Relaxed point defects in Sn4B2O11 (P2/c)

Each is one defect in a periodic cell, named by the atoms that it adds and removes. Nearby atoms may have rearranged, and its site needn't be the most stable one. Unless it was free, the lattice is the bulk crystal's, which may come from another functional.

One O vacancy (B12O65Sn24, charge +2), loosely relaxed in r2SCAN:
101
Lattice="9.0318 3.222 0.0006 0 9.666 0 -0.4896 -3.222 13.3819" pbc="T T T"
O 7.435 4.803 0.305
O 7.446 8.024 0.316
O 7.458 11.267 0.323
B 4.103 9.655 0.76
O 5.229 3.032 1.298
O 5.232 6.276 1.3
O 5.264 9.558 1.331
O 2.906 9.669 1.498
Sn 7.205 3.208 1.616
Sn 7.208 6.418 1.608
Sn 7.236 9.648 1.602
O 0.268 -0.007 1.744
Sn 1.524 1.609 1.701
O 0.268 3.213 1.707
O 2.897 3.221 1.684
Sn 1.542 4.822 1.711
O 0.276 6.425 1.708
O 2.89 6.464 1.669
Sn 1.518 8.049 1.726
B 4.242 3.395 2.102
B 4.239 6.626 2.109
O 7.216 4.818 2.934
O 7.201 8.059 2.926
O 7.156 11.237 2.942
O 4.405 3.978 3.345
O 4.385 7.184 3.348
O 1.627 1.565 3.745
O 1.58 4.819 3.759
O 1.579 8.061 3.765
B 4.551 3.392 4.59
B 4.545 6.63 4.586
Sn 7.258 1.603 4.984
O 5.894 3.227 5.022
O 8.503 3.212 4.983
Sn 7.25 4.833 4.983
O 8.527 6.429 4.967
O 5.896 6.464 5.018
Sn 7.279 8.044 4.97
O 8.519 9.656 4.964
Sn 1.54 -0.019 5.084
Sn 1.582 3.198 5.073
Sn 1.586 6.424 5.082
O 5.877 9.67 5.178
O 3.517 9.551 5.34
O 3.555 3.009 5.37
O 3.561 6.29 5.41
B 4.678 9.657 5.911
O 1.334 1.589 6.376
O 1.357 4.806 6.374
O 1.343 8.028 6.378
O 7.157 1.604 7.031
O 7.145 4.849 7.036
O 7.107 8.023 7.033
O 4.857 9.7 7.354
O 4.958 3.343 8.007
O 2.617 -0.023 8.318
Sn 6.938 3.22 8.303
Sn 6.955 6.43 8.349
Sn 6.981 9.639 8.304
B 3.97 -0.088 8.428
Sn 1.21 1.616 8.394
O -0.007 3.224 8.438
O 2.619 3.187 8.392
Sn 1.27 4.813 8.393
O -0.003 6.409 8.408
O 2.614 6.434 8.397
O 4.962 6.587 8.353
Sn 1.207 8.023 8.385
O -0.009 -0.012 8.458
B 3.959 3.032 8.814
B 3.861 6.436 9.047
O 4.626 -0.261 9.6
O 6.899 1.571 9.595
O 7.011 8.054 9.645
O 6.907 4.813 9.656
O 4.126 2.485 10.071
O 1.381 -1.66 10.429
O 1.332 1.612 10.434
O 3.703 6.315 10.439
O 1.35 4.836 10.456
B 4.454 -0.088 10.984
B 4.325 3.076 11.301
O 8.306 3.185 11.616
B 4.335 6.402 11.635
O 8.307 9.681 11.644
O 3.345 -0.052 11.683
Sn 1.346 -0.012 11.725
O 5.694 -0.037 11.651
Sn 7.025 1.593 11.66
O 5.673 3.203 11.704
Sn 7.073 4.793 11.686
O 8.304 6.417 11.653
Sn 7.103 8.06 11.69
Sn 1.359 3.215 11.78
Sn 1.319 6.436 11.773
O 5.687 6.437 11.771
O 3.336 3.507 12.071
O 3.43 6.473 12.699
O 1.183 -1.597 13.029
O 1.21 1.583 13.042
O 1.096 4.835 13.051

One O vacancy (B12O65Sn24, charge +3, atomic moments summing to 0.9 μB), loosely relaxed in r2SCAN:
101
Lattice="9.0318 3.222 0.0006 0 9.666 0 -0.4896 -3.222 13.3819" pbc="T T T"
O 7.418 4.811 0.312
O 7.446 8.019 0.324
O 7.455 11.268 0.329
B 4.094 9.645 0.755
O 5.223 3.045 1.307
O 5.235 6.302 1.331
O 5.25 9.549 1.34
O 2.896 9.657 1.496
Sn 7.21 3.21 1.612
Sn 7.246 6.423 1.606
Sn 7.22 9.646 1.602
Sn 1.534 1.599 1.697
O 0.277 3.2 1.724
O 2.891 3.226 1.696
Sn 1.515 4.819 1.708
O 0.265 6.426 1.723
O 2.881 6.461 1.688
Sn 1.491 8.054 1.719
O 0.258 0.003 1.759
B 4.226 3.394 2.098
B 4.205 6.617 2.096
O 7.183 4.83 2.935
O 7.178 8.047 2.929
O 7.143 11.244 2.938
O 4.403 3.981 3.347
O 4.391 7.163 3.349
O 1.641 1.577 3.745
O 1.6 4.821 3.757
O 1.606 8.051 3.761
B 4.57 3.393 4.596
B 4.571 6.61 4.6
O 8.512 9.659 4.946
Sn 7.258 1.604 4.978
O 5.904 3.233 5.01
O 8.517 3.207 4.964
Sn 7.282 4.826 4.987
O 8.53 6.435 4.951
O 5.897 6.455 5.008
Sn 7.284 8.048 4.973
Sn 1.559 -0.017 5.085
Sn 1.574 3.2 5.079
Sn 1.547 6.422 5.08
O 5.885 9.665 5.178
O 3.532 9.545 5.332
O 3.563 3.025 5.365
O 3.549 6.3 5.376
B 4.687 9.654 5.917
O 1.337 1.593 6.371
O 1.36 4.811 6.371
O 1.351 8.022 6.371
O 7.162 1.602 7.021
O 7.145 4.848 7.024
O 7.108 8.02 7.024
O 4.861 9.698 7.356
O 4.957 3.326 7.988
O 2.616 -0.021 8.312
Sn 6.947 3.219 8.296
Sn 6.954 6.427 8.349
O 4.96 6.575 8.337
Sn 6.979 9.638 8.303
B 3.97 -0.084 8.43
O -0.004 -0.018 8.449
Sn 1.211 1.614 8.396
O -0.008 3.224 8.432
O 2.615 3.193 8.379
Sn 1.265 4.817 8.402
O -0.003 6.412 8.402
O 2.614 6.432 8.39
Sn 1.214 8.021 8.391
B 3.951 3.047 8.8
B 3.862 6.435 9.041
O 4.624 -0.248 9.603
O 6.896 1.575 9.593
O 7.006 8.054 9.641
O 6.905 4.805 9.653
O 4.122 2.529 10.071
O 1.38 -1.66 10.435
O 1.338 1.615 10.436
O 3.708 6.322 10.434
O 1.361 4.83 10.464
B 4.454 -0.084 10.989
B 4.334 3.084 11.316
O 8.307 3.185 11.624
B 4.335 6.402 11.633
Sn 1.351 -0.008 11.721
O 3.348 -0.045 11.693
O 5.696 -0.034 11.655
Sn 7.028 1.593 11.659
O 5.677 3.206 11.714
Sn 7.077 4.797 11.686
O 8.302 6.419 11.656
Sn 7.096 8.056 11.689
O 8.306 9.679 11.654
Sn 1.352 3.209 11.781
Sn 1.322 6.433 11.773
O 5.687 6.432 11.777
O 3.34 3.479 12.101
O 3.427 6.464 12.697
O 1.187 -1.594 13.033
O 1.21 1.582 13.053
O 1.096 4.828 13.057

One B vacancy (B11O66Sn24, charge -3), loosely relaxed in r2SCAN:
101
Lattice="9.0318 3.222 0.0006 0 9.666 0 -0.4896 -3.222 13.3819" pbc="T T T"
O 7.553 7.959 0.241
O 7.432 11.305 0.246
O 7.381 4.836 0.254
O 5.216 3.102 1.252
O 5.22 6.246 1.292
O 5.308 9.33 1.495
Sn 7.175 3.223 1.577
Sn 7.205 6.445 1.576
Sn 7.137 9.656 1.586
O 0.163 0.039 1.664
Sn 1.597 1.564 1.735
O 0.301 3.171 1.673
O 2.884 3.271 1.67
Sn 1.484 4.841 1.736
O 0.248 6.471 1.665
O 2.87 6.464 1.683
Sn 1.509 8.118 1.738
O 2.745 9.647 1.822
B 4.241 3.421 2.102
B 4.229 6.646 2.086
O 7.198 4.851 2.912
O 7.415 7.959 2.945
O 7.308 11.324 2.911
O 4.405 3.95 3.35
O 4.394 7.146 3.351
O 1.511 1.649 3.804
O 1.505 4.839 3.786
O 1.445 8.008 3.805
O 4.509 1.66 3.997
B 4.501 3.042 4.497
B 4.521 6.617 4.598
B 4.575 10.13 4.627
Sn 7.248 1.651 4.923
Sn 7.254 8.048 4.939
O 5.913 9.683 4.903
Sn 1.587 -0.003 5.039
O 8.542 3.247 5.025
Sn 7.214 4.828 4.95
O 5.87 6.464 5.047
O 8.498 9.674 5.043
Sn 1.596 3.219 5.127
O 5.929 3.241 5.073
Sn 1.552 6.435 5.109
O 8.514 6.419 5.073
O 3.565 9.405 5.122
O 3.522 6.316 5.418
O 3.523 3.268 5.487
O 1.42 1.564 6.421
O 1.319 4.839 6.423
O 1.404 8.061 6.41
O 7.17 1.615 6.996
O 7.175 4.851 7.015
O 7.149 8.072 6.997
O 4.981 0.177 8.02
O 4.983 3.417 8.075
O 4.987 6.639 8.071
Sn 6.969 3.228 8.261
Sn 6.974 6.45 8.273
Sn 6.975 9.675 8.267
O 0.017 -0.011 8.43
O 2.656 -0.031 8.427
Sn 1.269 1.594 8.416
O 0.019 3.216 8.422
O 2.644 3.193 8.436
Sn 1.271 4.821 8.428
O 0.019 6.442 8.423
O 2.654 6.405 8.424
Sn 1.276 8.042 8.413
B 3.999 -0.236 8.803
B 3.986 2.986 8.822
B 3.993 6.203 8.824
O 6.971 1.61 9.593
O 6.991 4.832 9.602
O 6.997 8.061 9.599
O 4.14 2.302 10.023
O 4.149 5.532 10.03
O 4.173 8.768 10.009
O 1.345 -1.616 10.439
O 1.318 1.615 10.451
O 1.323 4.841 10.45
B 4.32 -0.228 11.22
B 4.308 2.977 11.23
B 4.321 6.202 11.241
O 5.659 -0.025 11.606
Sn 7.035 1.599 11.639
O 5.651 3.186 11.601
O 8.299 3.199 11.568
Sn 7.042 4.809 11.642
O 5.668 6.404 11.608
O 8.29 6.435 11.601
Sn 7.041 8.045 11.647
O 8.294 9.671 11.597
Sn 1.334 0.002 11.78
Sn 1.329 3.235 11.79
Sn 1.344 6.454 11.802
O 3.322 0.198 11.971
O 3.317 3.404 11.989
O 3.33 6.636 11.993
O 1.132 -1.587 13.034
O 1.107 4.839 13.037
O 1.135 1.622 13.052

One B vacancy (B11O66Sn24, charge -2, atomic moments summing to 0.8 μB), loosely relaxed in r2SCAN:
101
Lattice="9.0318 3.222 0.0006 0 9.666 0 -0.4896 -3.222 13.3819" pbc="T T T"
O 7.395 4.827 0.265
O 7.446 8.015 0.271
O 7.422 11.266 0.262
O 5.347 9.26 1.228
O 5.238 3.057 1.259
O 5.256 6.281 1.305
Sn 7.201 3.216 1.576
Sn 7.243 6.426 1.588
Sn 7.265 9.664 1.594
O 0.197 0.014 1.691
Sn 1.604 1.562 1.738
O 0.301 3.186 1.681
O 2.903 3.254 1.659
Sn 1.533 4.833 1.737
O 0.303 6.468 1.673
O 2.907 6.453 1.685
Sn 1.576 8.124 1.743
O 2.82 9.669 1.816
B 4.259 3.402 2.097
B 4.255 6.641 2.101
O 7.206 4.836 2.912
O 7.327 8.023 2.917
O 7.24 11.269 2.894
O 4.415 3.951 3.334
O 4.403 7.189 3.347
O 1.511 1.642 3.797
O 1.514 4.84 3.779
O 1.469 8.014 3.795
O 4.495 1.646 3.988
B 4.494 3.039 4.486
B 4.523 6.637 4.594
B 4.557 10.141 4.667
Sn 7.242 1.639 4.936
O 5.9 9.681 4.905
Sn 1.577 -0.005 5.05
O 8.531 3.233 4.986
Sn 7.21 4.824 4.957
O 8.505 6.428 5.023
O 5.874 6.47 5.026
Sn 7.253 8.054 4.952
O 8.498 9.673 5.008
Sn 1.592 3.222 5.123
O 5.925 3.228 5.055
Sn 1.553 6.437 5.108
O 3.554 9.418 5.168
O 3.525 6.323 5.403
O 3.522 3.272 5.471
O 1.393 1.57 6.413
O 1.306 4.838 6.415
O 1.383 8.059 6.406
O 7.174 1.613 6.999
O 7.177 4.851 7.009
O 7.152 8.074 6.997
O 4.978 0.181 8.029
O 4.979 3.414 8.072
O 4.982 6.64 8.062
Sn 6.961 3.227 8.261
Sn 6.966 6.452 8.271
Sn 6.966 9.674 8.275
O 0.01 -0.009 8.43
O 2.649 -0.032 8.427
Sn 1.266 1.596 8.421
O 0.013 3.216 8.421
O 2.639 3.192 8.437
Sn 1.268 4.822 8.429
O 0.013 6.441 8.427
O 2.646 6.408 8.421
Sn 1.27 8.042 8.418
B 3.993 -0.232 8.809
B 3.984 2.99 8.825
B 3.988 6.206 8.815
O 6.975 1.613 9.6
O 6.989 4.833 9.599
O 6.993 8.058 9.6
O 4.138 2.315 10.033
O 4.144 5.536 10.024
O 4.166 8.776 10.02
O 1.317 -1.61 10.452
O 1.303 1.615 10.46
O 1.307 4.838 10.46
B 4.312 -0.227 11.234
B 4.303 2.985 11.24
B 4.31 6.208 11.232
O 5.654 -0.031 11.631
Sn 7.03 1.598 11.636
O 5.648 3.19 11.623
O 8.283 3.214 11.625
Sn 7.027 4.814 11.633
O 5.657 6.406 11.613
O 8.279 6.433 11.636
Sn 7.032 8.044 11.639
O 8.283 9.664 11.629
Sn 1.331 0.005 11.79
Sn 1.327 3.232 11.795
Sn 1.336 6.453 11.802
O 3.317 0.198 11.988
O 3.315 3.409 12.005
O 3.322 6.641 11.99
O 1.12 -1.591 13.048
O 1.128 1.623 13.066
O 1.118 4.841 13.054

One Sn vacancy (B12O66Sn23, charge -4), loosely relaxed in r2SCAN:
101
Lattice="9.0318 3.222 0.0006 0 9.666 0 -0.4896 -3.222 13.3819" pbc="T T T"
O 7.336 4.844 0.268
O 7.337 8.076 0.253
O 7.389 11.259 0.252
O 5.291 9.601 1.285
O 5.353 3.104 1.417
O 5.235 6.344 1.367
O 3.077 3.603 1.493
Sn 7.312 3.239 1.609
Sn 7.257 6.453 1.596
Sn 7.236 9.682 1.587
O 0.212 -0.064 1.733
O 0.167 3.342 1.742
Sn 1.501 4.764 1.729
O 0.266 6.447 1.712
O 2.863 6.494 1.724
Sn 1.5 8.145 1.753
O 3.017 9.385 1.763
B 4.288 3.597 2.069
B 4.194 6.68 2.125
B 4.238 9.799 2.102
O 7.175 4.861 2.942
O 7.127 8.098 2.944
O 7.225 11.248 2.95
O 4.388 4.107 3.393
O 4.358 7.244 3.397
O 4.445 10.433 3.356
O 1.549 4.835 3.818
O 1.503 8.004 3.834
O 1.523 1.593 3.856
B 4.556 3.44 4.575
B 4.535 6.624 4.606
B 4.545 9.842 4.575
Sn 7.296 4.839 4.936
Sn 1.585 0.018 5.034
Sn 7.26 1.608 4.954
Sn 1.589 3.16 5.044
O 5.908 3.243 4.989
O 5.883 6.459 5.022
Sn 7.247 8.066 4.954
O 8.505 3.204 5.06
Sn 1.575 6.417 5.119
O 8.499 6.468 5.054
O 5.887 9.688 5.062
O 8.513 9.655 5.057
O 3.585 3.046 5.387
O 3.558 6.242 5.418
O 3.563 9.431 5.368
O 1.382 4.776 6.415
O 1.383 8.048 6.412
O 1.386 1.587 6.47
O 7.146 1.625 7.002
O 7.147 4.847 6.989
O 7.144 8.068 7.001
O 4.983 0.19 8.057
O 4.98 3.41 8.051
O 4.982 6.635 8.05
Sn 6.967 3.23 8.278
Sn 6.967 6.451 8.273
Sn 6.966 9.677 8.283
O -0.002 -0.007 8.414
O 2.658 -0.033 8.423
O 0.004 3.217 8.441
Sn 1.267 4.818 8.433
O 0.007 6.432 8.379
O 2.652 6.396 8.383
Sn 1.268 8.045 8.418
Sn 1.269 1.591 8.452
O 2.649 3.203 8.453
B 3.989 -0.239 8.818
B 3.989 2.992 8.822
B 3.981 6.197 8.795
O 6.984 1.617 9.606
O 6.969 4.839 9.59
O 6.979 8.061 9.59
O 4.162 2.312 10.018
O 4.132 5.525 9.998
O 4.162 8.755 10.02
O 1.33 -1.608 10.413
O 1.315 1.603 10.467
O 1.308 4.869 10.461
B 4.318 -0.213 11.22
B 4.312 2.983 11.232
B 4.304 6.202 11.207
O 5.661 -0.019 11.598
O 5.651 3.193 11.61
O 8.266 3.246 11.583
Sn 7.028 4.833 11.643
O 5.653 6.419 11.559
O 8.268 6.451 11.582
Sn 7.022 8.052 11.641
O 8.266 9.653 11.59
Sn 7.064 1.611 11.67
Sn 1.319 3.25 11.788
Sn 1.335 -0.013 11.888
Sn 1.321 6.509 11.881
O 3.336 0.252 11.955
O 3.316 3.414 11.978
O 3.332 6.614 11.982
O 1.077 -1.581 13.027
O 1.058 1.675 13.028
O 1.101 4.838 13.049

One Sn vacancy (B12O66Sn23, charge -3, atomic moments summing to 0.8 μB), loosely relaxed in r2SCAN:
101
Lattice="9.0318 3.222 0.0006 0 9.666 0 -0.4896 -3.222 13.3819" pbc="T T T"
O 7.34 4.841 0.28
O 7.359 8.067 0.266
O 7.417 11.266 0.268
O 5.291 9.606 1.281
O 5.345 3.095 1.416
O 5.228 6.337 1.367
O 3.059 3.564 1.513
Sn 7.306 3.232 1.61
Sn 7.237 6.455 1.598
Sn 7.249 9.679 1.589
O 0.238 -0.032 1.725
O 0.186 3.304 1.725
Sn 1.51 4.774 1.728
O 0.271 6.441 1.72
O 2.864 6.49 1.731
Sn 1.504 8.125 1.751
O 3.014 9.408 1.767
B 4.283 3.587 2.069
B 4.195 6.682 2.131
B 4.247 9.809 2.099
O 7.18 4.856 2.935
O 7.146 8.092 2.938
O 7.24 11.254 2.946
O 4.447 10.439 3.346
O 4.38 4.107 3.384
O 4.358 7.263 3.392
O 1.544 1.595 3.828
O 1.533 4.82 3.81
O 1.498 8.017 3.827
B 4.55 3.432 4.564
B 4.53 6.633 4.599
B 4.549 9.844 4.572
Sn 7.275 4.841 4.941
Sn 7.263 1.611 4.954
O 5.896 3.24 4.977
O 8.503 3.216 5.038
O 5.878 6.463 5.011
O 8.499 6.457 5.03
Sn 7.251 8.063 4.953
O 5.885 9.688 5.045
O 8.512 9.656 5.045
Sn 1.573 0.015 5.058
Sn 1.574 3.166 5.065
Sn 1.57 6.413 5.116
O 3.571 3.023 5.359
O 3.551 6.237 5.401
O 3.555 9.446 5.352
O 1.378 4.78 6.412
O 1.38 8.045 6.406
O 1.38 1.587 6.46
O 7.146 1.627 6.997
O 7.142 4.848 6.985
O 7.146 8.068 6.995
O 4.977 3.409 8.047
O 4.982 6.638 8.048
O 4.982 0.189 8.05
Sn 6.965 3.233 8.281
Sn 6.966 6.451 8.275
Sn 6.965 9.675 8.283
O 0.001 -0.007 8.407
O 2.655 -0.031 8.418
O 0.003 3.217 8.435
O 2.646 3.2 8.448
Sn 1.265 4.817 8.439
O 0.006 6.432 8.377
O 2.65 6.396 8.385
Sn 1.268 8.041 8.422
Sn 1.266 1.595 8.453
B 3.988 -0.235 8.816
B 3.989 2.994 8.822
B 3.983 6.203 8.798
O 6.981 1.617 9.605
O 6.972 4.839 9.596
O 6.982 8.06 9.596
O 4.161 2.322 10.023
O 4.137 5.537 10.005
O 4.16 8.766 10.022
O 1.329 -1.606 10.417
O 1.31 1.604 10.474
O 1.305 4.868 10.468
B 4.315 -0.211 11.225
B 4.308 2.988 11.239
B 4.307 6.208 11.217
O 5.659 -0.022 11.61
O 5.649 3.195 11.622
O 8.268 3.236 11.602
Sn 7.029 4.829 11.647
O 5.657 6.42 11.579
O 8.268 6.45 11.6
Sn 7.025 8.055 11.646
O 8.268 9.661 11.608
Sn 7.051 1.609 11.667
Sn 1.32 3.25 11.79
Sn 1.339 -0.018 11.872
Sn 1.326 6.508 11.867
O 3.335 0.252 11.965
O 3.313 3.415 11.991
O 3.334 6.615 11.995
O 1.108 -1.582 13.048
O 1.061 1.662 13.038
O 1.105 4.846 13.061

One interstitial O atom (B12O67Sn24, charge -2), loosely relaxed in r2SCAN:
103
Lattice="9.0318 3.222 0.0006 0 9.666 0 -0.4896 -3.222 13.3819" pbc="T T T"
O 7.448 4.848 0.284
O 7.514 8.078 0.283
O 7.433 11.319 0.275
O 5.252 6.52 1.17
O 5.285 9.687 1.214
O 5.266 3.257 1.282
O 2.871 3.264 1.489
O 2.864 9.799 1.544
Sn 7.246 3.244 1.595
O 2.852 6.389 1.579
Sn 7.161 6.474 1.578
Sn 7.207 9.7 1.583
O 0.28 0.01 1.745
Sn 1.529 1.644 1.714
Sn 1.504 4.878 1.714
O 0.245 3.251 1.752
O 0.258 6.51 1.752
Sn 1.698 8.094 1.757
B 4.188 3.277 2.048
B 4.266 6.748 2.147
B 4.266 9.466 2.151
O 4.017 8.106 2.609
O 7.228 4.857 2.922
O 7.182 8.077 2.941
O 7.203 11.319 2.929
O 4.478 5.916 3.325
O 4.391 10.315 3.345
O 4.117 3.322 3.396
O 1.581 1.65 3.794
O 1.589 4.845 3.795
O 1.484 8.084 3.809
B 4.548 6.338 4.593
B 4.528 9.838 4.594
B 4.501 3.246 4.676
Sn 7.264 1.635 4.95
O 5.883 3.253 5.004
O 8.514 3.258 5.003
Sn 7.265 4.872 4.954
O 8.531 6.481 5.004
Sn 7.238 8.081 4.972
O 8.519 9.681 5.001
Sn 1.583 0.023 5.104
Sn 1.603 3.244 5.117
Sn 1.577 6.469 5.1
O 5.896 6.469 5.104
O 5.891 9.698 5.061
O 3.542 6.528 5.449
O 3.545 9.587 5.464
O 3.559 3.181 5.622
O 1.345 1.623 6.412
O 1.369 4.86 6.413
O 1.333 8.075 6.413
O 7.163 1.657 6.996
O 7.169 4.868 7.002
O 7.178 8.097 7.013
O 4.977 0.221 8.06
O 4.982 3.447 8.083
O 4.977 6.659 8.068
Sn 6.964 3.26 8.286
Sn 6.959 6.477 8.282
Sn 6.958 9.705 8.28
O 0.009 0.024 8.423
O 2.639 0 8.426
Sn 1.265 1.63 8.432
O 0.01 3.247 8.409
O 2.64 3.222 8.444
Sn 1.263 4.852 8.433
O 2.641 6.441 8.432
O 0.007 6.469 8.415
Sn 1.265 8.071 8.428
B 3.983 -0.202 8.819
B 3.985 3.016 8.834
B 3.983 6.238 8.829
O 6.975 1.642 9.602
O 6.981 4.87 9.606
O 6.97 8.089 9.602
O 4.142 2.338 10.036
O 4.137 5.57 10.037
O 4.138 8.796 10.027
O 1.297 -1.581 10.453
O 1.293 1.65 10.454
O 1.289 4.87 10.461
B 4.283 -0.198 11.238
B 4.288 3.016 11.246
B 4.286 6.244 11.247
O 5.626 0.006 11.633
Sn 7.012 1.631 11.649
O 5.633 3.222 11.634
O 8.252 3.247 11.589
O 5.633 6.442 11.635
O 8.257 6.48 11.607
Sn 7.005 8.077 11.647
O 8.256 9.692 11.608
Sn 7.016 4.856 11.654
Sn 1.297 0.039 11.783
Sn 1.301 3.264 11.804
Sn 1.303 6.481 11.806
O 3.284 0.226 11.988
O 3.287 3.447 11.985
O 3.289 6.682 11.988
O 1.025 -1.555 13.031
O 1.033 1.647 13.032
O 1.093 4.878 13.062

One interstitial O atom (B12O67Sn24, charge -1, atomic moments summing to 0.9 μB), loosely relaxed in r2SCAN:
103
Lattice="9.0318 3.222 0.0006 0 9.666 0 -0.4896 -3.222 13.3819" pbc="T T T"
O 7.43 4.857 0.285
O 7.429 8.081 0.288
O 7.427 11.308 0.285
O 5.248 3.247 1.238
O 5.245 6.446 1.222
O 5.236 9.733 1.22
O 2.876 3.255 1.503
Sn 7.208 3.252 1.583
O 2.843 6.5 1.619
Sn 7.206 6.469 1.583
O 2.841 9.684 1.622
Sn 7.194 9.696 1.584
O 0.238 0.035 1.746
Sn 1.546 1.628 1.721
O 0.268 3.254 1.741
Sn 1.544 4.885 1.725
O 0.234 6.478 1.744
Sn 1.521 8.09 1.707
B 4.197 3.263 2.041
B 4.235 6.697 2.178
B 4.223 9.497 2.183
O 4.382 8.1 2.598
O 7.192 4.859 2.917
O 7.21 8.081 2.922
O 7.189 11.315 2.916
O 4.17 3.294 3.383
O 4.329 5.9 3.371
O 4.325 10.309 3.37
O 1.597 1.65 3.785
O 1.606 4.85 3.787
O 1.615 8.081 3.775
B 4.531 6.338 4.637
B 4.53 9.84 4.626
B 4.52 3.25 4.678
Sn 7.276 1.64 4.953
O 5.897 3.253 5.015
O 8.533 3.255 4.952
Sn 7.277 4.87 4.953
O 5.899 6.472 5.045
O 8.536 6.482 4.971
Sn 7.252 8.085 4.963
O 5.899 9.703 5.031
O 8.532 9.69 4.956
Sn 1.596 0.019 5.102
Sn 1.606 3.247 5.117
Sn 1.594 6.476 5.104
O 3.553 6.551 5.517
O 3.557 9.587 5.499
O 3.566 3.212 5.61
O 1.348 1.625 6.399
O 1.359 4.863 6.399
O 1.319 8.08 6.398
O 7.168 1.655 6.988
O 7.17 4.872 6.99
O 7.176 8.1 6.997
O 4.98 0.224 8.059
O 4.982 3.447 8.077
O 4.982 6.661 8.063
Sn 6.964 3.259 8.277
Sn 6.963 6.48 8.276
Sn 6.962 9.707 8.278
O 0.009 0.028 8.413
O 2.639 0 8.42
Sn 1.264 1.629 8.427
O 0.011 3.247 8.403
O 2.638 3.221 8.435
Sn 1.264 4.853 8.423
O 2.639 6.446 8.427
O 0.009 6.47 8.412
Sn 1.262 8.075 8.422
B 3.984 -0.2 8.817
B 3.984 3.019 8.83
B 3.984 6.244 8.822
O 6.98 1.647 9.601
O 6.983 4.868 9.601
O 6.978 8.089 9.599
O 4.133 2.349 10.038
O 4.135 5.58 10.033
O 4.135 8.803 10.028
O 1.286 -1.573 10.456
O 1.284 1.645 10.46
O 1.286 4.868 10.453
B 4.282 -0.198 11.24
B 4.281 3.021 11.247
B 4.281 6.245 11.245
O 5.628 0.002 11.638
Sn 7.004 1.633 11.642
O 5.628 3.223 11.639
O 8.252 3.251 11.636
Sn 7.002 4.855 11.644
O 5.627 6.446 11.641
O 8.251 6.471 11.63
Sn 7.004 8.077 11.641
O 8.251 9.695 11.624
Sn 1.301 0.038 11.794
Sn 1.301 3.262 11.786
Sn 1.299 6.484 11.782
O 3.286 0.223 11.997
O 3.284 3.448 11.999
O 3.283 6.667 11.999
O 1.052 4.878 13.041
O 1.063 -1.572 13.054
O 1.066 1.66 13.057

One interstitial B atom (B13O66Sn24, charge +3), loosely relaxed in r2SCAN:
103
Lattice="9.0318 3.222 0.0006 0 9.666 0 -0.4896 -3.222 13.3819" pbc="T T T"
O 7.384 4.823 0.328
O 7.247 11.21 0.349
O 7.242 8.122 0.366
O 4.42 8.531 0.728
O 5.194 2.926 1.412
O 5.204 6.06 1.415
O 0.234 -0.016 1.583
Sn 7.162 3.225 1.63
O 0.232 3.281 1.603
Sn 7.172 6.433 1.627
O 0.272 6.462 1.61
Sn 1.429 1.656 1.726
O 2.859 3.244 1.714
B 4.086 9.385 1.732
Sn 7.254 9.683 1.732
Sn 1.535 4.85 1.754
O 2.867 6.466 1.758
Sn 1.451 8.063 1.851
O 2.775 9.712 1.905
B 4.203 3.409 2.148
B 4.227 6.559 2.167
O 5.055 9.791 2.627
O 7.296 4.829 2.946
O 7.278 8.043 2.947
O 7.346 11.309 2.968
O 4.364 4.056 3.359
O 4.42 7.224 3.36
O 1.477 1.661 3.747
O 1.524 4.856 3.785
O 1.497 8.039 3.826
B 4.787 9.728 4.082
B 4.56 3.452 4.597
B 4.591 6.637 4.608
O 3.61 9.714 4.639
O 5.972 9.702 4.824
Sn 1.634 0.035 5.043
Sn 7.31 1.652 5.032
O 8.564 3.247 5.045
O 5.918 3.261 4.97
Sn 7.293 4.853 5.003
O 5.94 6.488 5.008
O 8.549 6.451 5.047
Sn 7.335 8.076 5.015
Sn 1.597 3.235 5.106
Sn 1.615 6.445 5.143
O 8.564 9.701 5.064
O 3.572 3.062 5.381
O 3.592 6.262 5.388
O 1.476 1.584 6.38
O 1.386 4.829 6.406
O 1.538 8.117 6.383
O 7.145 4.855 7.047
O 7.176 8.122 7.04
O 7.148 1.648 7.057
O 4.991 6.699 7.989
O 4.979 0.217 8.153
O 4.979 3.407 8.233
Sn 6.965 3.263 8.347
Sn 6.966 6.479 8.3
Sn 6.961 9.703 8.345
O 0.017 0.016 8.435
Sn 1.276 1.613 8.396
O 0.018 3.229 8.428
Sn 1.251 4.841 8.41
O 2.631 6.432 8.386
Sn 1.281 8.081 8.39
O 2.648 -0.01 8.496
O 2.623 3.219 8.468
O 0.026 6.481 8.475
B 3.987 6.27 8.715
B 3.986 -0.229 8.894
B 3.938 3.076 8.959
O 6.987 1.651 9.695
O 7.01 4.886 9.694
O 6.997 8.071 9.665
O 4.154 5.627 9.954
O 4.132 8.76 10.118
O 3.965 2.572 10.279
O 1.339 -1.562 10.463
O 1.277 1.637 10.471
O 1.284 4.853 10.505
B 4.356 6.175 11.157
B 4.293 -0.185 11.295
B 4.358 3.208 11.404
O 5.632 0.024 11.693
Sn 7.003 1.639 11.71
Sn 1.281 3.22 11.728
Sn 7.098 4.875 11.727
O 5.603 6.434 11.665
Sn 1.187 6.535 11.687
Sn 6.928 8.071 11.691
Sn 1.344 0.044 11.818
O 8.295 3.241 11.771
O 5.672 3.295 11.764
O 8.277 6.537 11.816
O 8.229 9.648 11.795
O 3.26 6.221 12.04
O 3.311 0.254 12.062
O 3.357 3.772 12.206
B 3.126 5.045 12.974
O 1.238 -1.616 13.072
O 1.189 1.702 13.075
O 1.607 4.948 13.153
